Relaxed structures: Fd-3m ZnAl2O4(110) on P31c Si3N4(10-10)

1 cell of ZnAl2O4(110) on 1 of Si3N4(10-10), with [1-10] along [0001]; the film is strained by −1.5% and −3.9% in the plane and +2.3% along its normal. The learned potential PET-MAD placed the film on the substrate, for up to three pairs of terminations. DFT then relaxed up to 6 Å on each side of the interface, with the rest of the substrate held and the rest of the film rigid, and the same atoms of each slab alone.

The interface (28 Al, 48 N, 56 O, 36 Si and 14 Zn atoms), relaxed in r2SCAN+rVV10:
182
Lattice="5.6136 0 0 0 7.7442 0 0 0 56" pbc="T T F"
N 0.843 6.242 7.134
N 1.518 1.291 7.318
N 2.784 3.973 7.715
Si 0.678 0.008 7.825
Si 1.839 5.329 8.017
Si 1.753 2.566 8.327
Si 4.159 3.574 8.985
N 0.137 2.799 9.222
N 5.445 0 9.368
N 3.015 2.407 9.524
N 1.544 5.553 9.691
N 4.273 5.07 9.889
Si 5.596 6.179 10.145
Si 5.58 1.431 10.413
Si 2.796 5.232 10.808
Si 2.785 2.238 11.174
N 1.443 1.181 11.386
N 4.348 1.651 11.674
N 2.494 3.848 11.778
N 0.181 6.541 11.832
N 2.994 6.516 11.927
Si 1.587 7.454 12.289
Si 4.447 6.429 12.874
Si 4.447 1.629 13.418
Si 2.806 4.094 13.446
N 4.337 4.9 13.691
N 1.644 0 13.996
N 4.45 0 13.996
N 0.218 2.452 14.017
N 3.025 2.452 13.975
N 1.53 4.9 14.301
Si 5.612 4.094 14.545
Si 1.64 1.629 14.574
Si 1.64 6.429 15.117
Si 4.447 7.431 15.695
N 0.218 6.5 16.108
N 3.025 6.536 16.13
N 5.298 3.872 16.231
N 1.53 1.687 16.307
N 4.337 1.158 16.612
Si 5.612 2.301 16.882
Si 5.612 5.221 17.266
Si 2.806 1.349 17.432
Si 2.806 6.173 17.816
N 1.53 5.03 18.086
N 4.337 5.559 18.391
N 2.491 0 18.467
N 3.025 2.628 18.589
N 0.218 2.664 18.568
Si 1.64 3.558 19.003
Si 4.447 2.557 19.581
Si 4.447 5.501 20.124
Si 2.806 0.222 20.153
N 4.337 1.028 20.397
N 1.644 3.872 20.702
N 4.45 3.872 20.702
N 0.218 6.324 20.723
N 3.025 6.324 20.681
N 1.53 1.028 21.008
Si 5.612 0.222 21.252
Si 1.64 5.501 21.28
Si 1.647 2.553 21.832
Si 4.461 3.554 22.39
N 0.225 2.636 22.831
N 3.057 2.637 22.828
N 5.272 0.023 22.939
N 1.517 5.546 23.009
N 4.329 5.024 23.282
Si 5.588 6.176 23.561
Si 5.608 1.363 24.002
Si 2.815 5.206 24.119
Si 2.84 2.292 24.509
N 1.554 1.172 24.735
N 4.365 1.738 25.229
N 2.516 3.838 25.166
N 3.058 6.524 25.2
N 0.206 6.559 25.22
Si 1.654 7.402 25.575
Si 4.446 6.498 26.268
Si 2.909 4.139 26.811
Si 4.447 1.63 27.006
N 4.374 4.953 26.991
O 1.644 7.72 27.122
N 4.466 0.003 27.479
O 1.669 4.86 27.518
O 0.17 2.459 27.687
N 3.117 2.603 27.742
Al 1.641 1.426 27.988
Al 0.112 4.331 28.001
Zn 4.481 6.931 29.224
O 1.899 0.644 29.486
O 0.128 5.245 29.522
Zn 1.772 6.315 29.486
Al 3.092 3.317 29.708
O 3.236 5.071 29.722
O 4.519 3.113 30.703
O 1.787 2.836 30.759
Al 4.625 4.935 31.025
Al 1.734 1.086 31.183
O 4.547 6.867 31.19
O 1.723 6.929 31.357
Zn 4.544 2.188 32.411
Zn 1.763 3.908 32.431
O 0.481 1.042 32.514
O 3.003 1.022 32.516
O 0.181 4.997 32.488
O 3.346 4.998 32.513
Al 0.332 6.883 32.516
Al 3.148 6.861 32.501
O 4.555 6.812 33.769
O 1.748 6.959 33.771
Al 1.749 1.077 33.963
Al 4.556 4.949 33.963
O 1.749 2.941 34.157
O 4.555 3.085 34.156
Zn 4.555 0.063 35.42
O 0.519 1.139 35.421
O 2.978 1.141 35.421
Al 0.345 3.012 35.421
Al 3.152 3.013 35.421
O 0.172 4.885 35.42
O 3.327 4.887 35.42
Zn 1.748 5.963 35.421
O 1.749 2.94 36.685
O 4.555 3.087 36.686
Al 1.749 1.077 36.879
Al 4.556 4.949 36.879
O 4.556 6.813 37.072
O 1.748 6.957 37.072
O 0.52 1.015 38.336
O 2.978 1.012 38.336
Zn 4.555 2.091 38.337
Zn 1.748 3.935 38.336
O 0.172 5.013 38.337
O 3.326 5.011 38.337
Al 0.345 6.886 38.337
Al 3.152 6.884 38.336
O 4.555 6.812 39.6
O 1.748 6.959 39.602
Al 1.749 1.077 39.794
Al 4.556 4.949 39.795
O 1.749 2.941 39.988
O 4.555 3.085 39.987
Zn 4.555 0.063 41.251
O 0.519 1.139 41.253
O 2.978 1.141 41.253
Al 0.345 3.012 41.252
Al 3.152 3.013 41.252
O 0.172 4.885 41.251
O 3.327 4.887 41.252
Zn 1.748 5.963 41.252
O 1.749 2.94 42.516
O 4.555 3.087 42.518
Al 1.749 1.077 42.71
Al 4.556 4.949 42.71
O 4.556 6.813 42.904
O 1.748 6.957 42.903
O 0.493 1.012 44.142
O 3.004 1.012 44.141
Zn 1.748 4.019 44.105
Zn 4.555 2.137 44.19
O 0.153 5.016 44.167
O 3.343 5.015 44.166
Al 0.358 6.866 44.176
Al 3.139 6.865 44.176
O 4.555 6.817 45.429
Al 1.748 1.06 45.526
O 1.748 6.988 45.461
O 1.748 2.894 45.683
Al 4.554 5 45.742
O 4.558 3.084 45.931
Zn 4.553 0.113 46.955
O 0.442 1.229 47.041
O 3.053 1.231 47.037
Al 0.471 3.147 46.962
Al 3.028 3.147 46.957
O 0.26 4.885 47.007
O 3.236 4.885 47.007
Zn 1.748 5.998 47.514
Al 1.75 1.091 48.287
O 1.75 2.891 48.312
O 1.759 7.278 48.901

The strained slab of Fd-3m ZnAl2O4(110) alone (28 Al, 56 O and 14 Zn atoms), relaxed in r2SCAN+rVV10:
98
Lattice="5.6136 0 0 0 7.7442 0 0 0 34.56" pbc="T T F"
O 1.737 7.278 6.723
Al 1.734 1.093 7.325
O 1.733 2.892 7.294
Zn 1.733 6.008 8.116
O 0.429 1.232 8.577
O 3.036 1.232 8.579
Al 0.456 3.154 8.646
Al 3.01 3.154 8.646
O 0.245 4.891 8.607
O 3.221 4.891 8.607
Zn 4.539 0.113 8.653
O 4.54 3.089 9.68
O 1.733 2.9 9.921
Al 4.54 5.003 9.871
Al 1.733 1.063 10.08
O 1.733 6.988 10.148
O 4.54 6.821 10.185
Zn 4.54 2.137 11.421
O 0.139 5.017 11.446
O 3.327 5.017 11.446
Al 0.342 6.866 11.439
Al 3.124 6.866 11.439
O 0.48 1.012 11.469
O 2.986 1.012 11.469
Zn 1.733 4.014 11.507
O 4.54 6.812 12.712
O 1.732 6.959 12.714
Al 1.734 1.077 12.906
Al 4.54 4.949 12.906
O 1.733 2.941 13.1
O 4.539 3.085 13.099
Zn 4.539 0.063 14.363
O 0.504 1.139 14.364
O 2.963 1.141 14.364
Al 0.329 3.012 14.364
Al 3.136 3.013 14.364
O 0.156 4.885 14.363
O 3.311 4.887 14.364
Zn 1.733 5.963 14.364
O 1.733 2.94 15.628
O 4.539 3.087 15.629
Al 1.733 1.077 15.822
Al 4.541 4.949 15.822
O 4.54 6.813 16.015
O 1.732 6.957 16.015
O 0.505 1.015 17.279
O 2.963 1.012 17.279
Zn 4.539 2.091 17.28
Zn 1.733 3.935 17.279
O 0.156 5.013 17.28
O 3.311 5.011 17.28
Al 0.33 6.886 17.28
Al 3.136 6.884 17.279
O 4.54 6.812 18.543
O 1.732 6.959 18.545
Al 1.734 1.077 18.737
Al 4.54 4.949 18.738
O 1.733 2.941 18.931
O 4.539 3.085 18.93
Zn 4.539 0.063 20.194
O 0.504 1.139 20.196
O 2.963 1.141 20.196
Al 0.329 3.012 20.195
Al 3.136 3.013 20.195
O 0.156 4.885 20.194
O 3.311 4.887 20.195
Zn 1.733 5.963 20.195
O 1.733 2.94 21.459
O 4.539 3.087 21.461
Al 1.733 1.077 21.654
Al 4.541 4.949 21.653
O 4.54 6.813 21.847
O 1.732 6.957 21.846
Zn 1.732 4.019 23.049
O 0.477 1.012 23.085
O 2.988 1.012 23.084
Zn 4.54 2.137 23.133
O 0.138 5.016 23.11
O 3.327 5.015 23.109
Al 0.342 6.866 23.12
Al 3.124 6.865 23.119
O 4.539 6.817 24.372
O 1.733 6.988 24.404
Al 1.732 1.06 24.469
O 1.732 2.894 24.626
Al 4.539 5 24.686
O 4.542 3.084 24.874
Zn 4.537 0.113 25.898
Al 0.455 3.147 25.904
Al 3.013 3.147 25.9
O 3.22 4.885 25.95
O 0.426 1.229 25.984
O 3.037 1.231 25.98
O 0.244 4.885 25.95
Zn 1.733 5.998 26.457
Al 1.734 1.091 27.231
O 1.735 2.891 27.255
O 1.743 7.278 27.844

The interface (28 Al, 48 N, 56 O, 36 Si and 14 Zn atoms), relaxed in r2SCAN+rVV10:
182
Lattice="5.6136 0 0 0 7.7442 0 0 0 53.76" pbc="T T F"
Si 5.57 0.753 6.635
N 1.598 1.053 6.777
N 2.188 3.832 6.912
N 4.275 1.631 7.108
N 0.08 6.882 7.127
Si 2.639 2.337 7.259
N 2.951 6.314 7.484
Si 1.681 7.311 7.738
Si 2.659 4.718 8.227
Si 4.455 6.425 8.246
Si 4.406 1.581 8.926
N 4.346 4.861 8.923
N 2.893 2.305 9.077
N 0.167 2.429 9.415
N 1.585 7.73 9.407
N 4.462 7.704 9.421
N 1.467 4.974 9.541
Si 1.6 1.611 9.939
Si 5.582 4.106 9.852
Si 1.617 6.413 10.491
Si 4.442 7.4 11.093
N 0.223 6.506 11.512
N 3.018 6.502 11.489
N 5.298 3.872 11.585
N 1.53 1.687 11.66
N 4.337 1.158 11.965
Si 5.612 2.301 12.236
Si 5.612 5.221 12.619
Si 2.806 1.349 12.785
Si 2.806 6.173 13.169
N 1.53 5.03 13.44
N 4.337 5.559 13.745
N 2.491 0 13.82
N 3.025 2.628 13.943
N 0.218 2.664 13.922
Si 1.64 3.558 14.356
Si 4.447 2.557 14.934
Si 2.806 0.222 15.506
Si 4.447 5.501 15.477
N 4.337 1.028 15.751
N 3.025 6.324 16.035
N 1.644 3.872 16.056
N 4.45 3.872 16.056
N 0.218 6.324 16.077
N 1.53 1.028 16.361
Si 5.612 0.222 16.605
Si 1.64 5.501 16.634
Si 1.64 2.557 17.177
Si 4.447 3.558 17.755
N 0.218 2.628 18.169
N 3.025 2.664 18.189
N 5.298 0 18.291
N 1.53 5.559 18.366
N 4.337 5.03 18.672
Si 5.612 6.173 18.942
Si 5.612 1.349 19.326
Si 2.806 5.221 19.492
Si 2.806 2.301 19.876
N 1.53 1.158 20.146
N 4.327 1.657 20.447
N 2.515 3.878 20.541
N 0.215 6.515 20.631
N 3.039 6.492 20.657
Si 1.645 7.42 21.024
Si 4.455 6.423 21.678
Si 4.432 1.634 22.184
Si 2.789 4.104 22.247
N 4.294 4.949 22.593
N 1.638 0.025 22.688
N 3.001 2.443 22.715
N 4.495 0.004 22.81
N 0.155 2.525 22.756
N 1.503 4.866 23.133
Si 1.56 1.675 23.215
Si 5.529 4.102 23.552
Si 1.637 6.442 23.795
Si 4.604 7.285 24.498
N 1.5 1.735 24.942
N 0.387 6.499 24.944
N 2.947 6.824 24.906
N 5.075 3.741 25.167
Si 2.7 0.757 25.614
N 4.438 0.905 25.687
Si 5.596 2.271 25.717
Al 1.683 6.22 26.422
O 1.837 4.427 26.563
O 1.941 0.216 26.912
O 0.199 2.47 27.432
Zn 4.529 7.33 27.62
Al 0.435 4.287 27.714
Al 3.084 4.231 27.835
O 0.448 6.124 27.846
O 3.276 2.461 27.899
O 3.098 6.055 27.927
Zn 1.683 1.562 28.207
O 4.642 4.145 28.935
O 1.714 4.325 29.116
Al 4.468 2.322 29.232
Al 1.76 6.188 29.275
O 4.558 0.483 29.399
O 1.737 0.281 29.554
Zn 4.564 5.138 30.65
Al 0.323 0.366 30.735
Al 3.157 0.367 30.743
O 0.155 2.252 30.672
O 3.311 2.256 30.742
O 0.503 6.246 30.745
Zn 1.728 3.336 30.763
O 2.996 6.242 30.753
O 1.744 0.315 31.997
O 4.551 0.462 31.995
Al 4.551 2.325 32.19
Al 1.745 6.196 32.189
O 4.55 4.188 32.382
O 1.744 4.333 32.383
Zn 1.744 1.31 33.647
O 0.167 2.389 33.646
O 3.322 2.386 33.647
Al 0.34 4.261 33.647
Al 3.147 4.26 33.647
O 0.515 6.135 33.648
O 2.974 6.133 33.648
Zn 4.55 7.211 33.646
O 4.55 4.187 34.913
O 1.744 4.334 34.911
Al 4.552 2.324 35.105
Al 1.744 6.197 35.105
O 1.743 0.316 35.298
O 4.551 0.461 35.299
Al 0.341 0.388 36.563
Al 3.147 0.389 36.563
O 0.167 2.261 36.563
O 3.321 2.263 36.563
Zn 1.744 3.339 36.562
Zn 4.55 5.182 36.563
O 0.516 6.258 36.562
O 2.974 6.261 36.562
O 1.744 0.315 37.828
O 4.551 0.462 37.827
Al 4.551 2.325 38.021
Al 1.745 6.196 38.02
O 4.55 4.188 38.214
O 1.744 4.333 38.214
Zn 1.744 1.31 39.479
O 0.167 2.389 39.478
O 3.322 2.386 39.478
Al 0.34 4.261 39.478
Al 3.147 4.26 39.479
O 0.515 6.135 39.479
O 2.974 6.133 39.479
Zn 4.55 7.211 39.478
O 4.55 4.187 40.744
O 1.744 4.334 40.742
Al 4.552 2.324 40.936
Al 1.744 6.197 40.937
O 1.743 0.316 41.129
O 4.551 0.461 41.13
Zn 1.743 3.255 42.332
Al 0.353 0.408 42.403
Al 3.135 0.408 42.402
O 0.149 2.257 42.393
O 3.338 2.258 42.392
Zn 4.551 5.137 42.416
O 0.488 6.261 42.368
O 2.999 6.262 42.367
O 1.744 0.286 43.687
O 4.55 0.456 43.655
Al 1.743 6.214 43.752
O 1.743 4.38 43.91
Al 4.55 2.274 43.969
O 4.553 4.19 44.157
O 0.256 2.389 45.234
O 3.231 2.389 45.233
Al 0.466 4.127 45.188
Al 3.023 4.127 45.184
Zn 4.548 7.161 45.181
O 0.437 6.044 45.268
O 3.048 6.042 45.263
Zn 1.744 1.276 45.74
O 1.746 4.383 46.538
Al 1.745 6.183 46.514
O 1.754 7.74 47.127
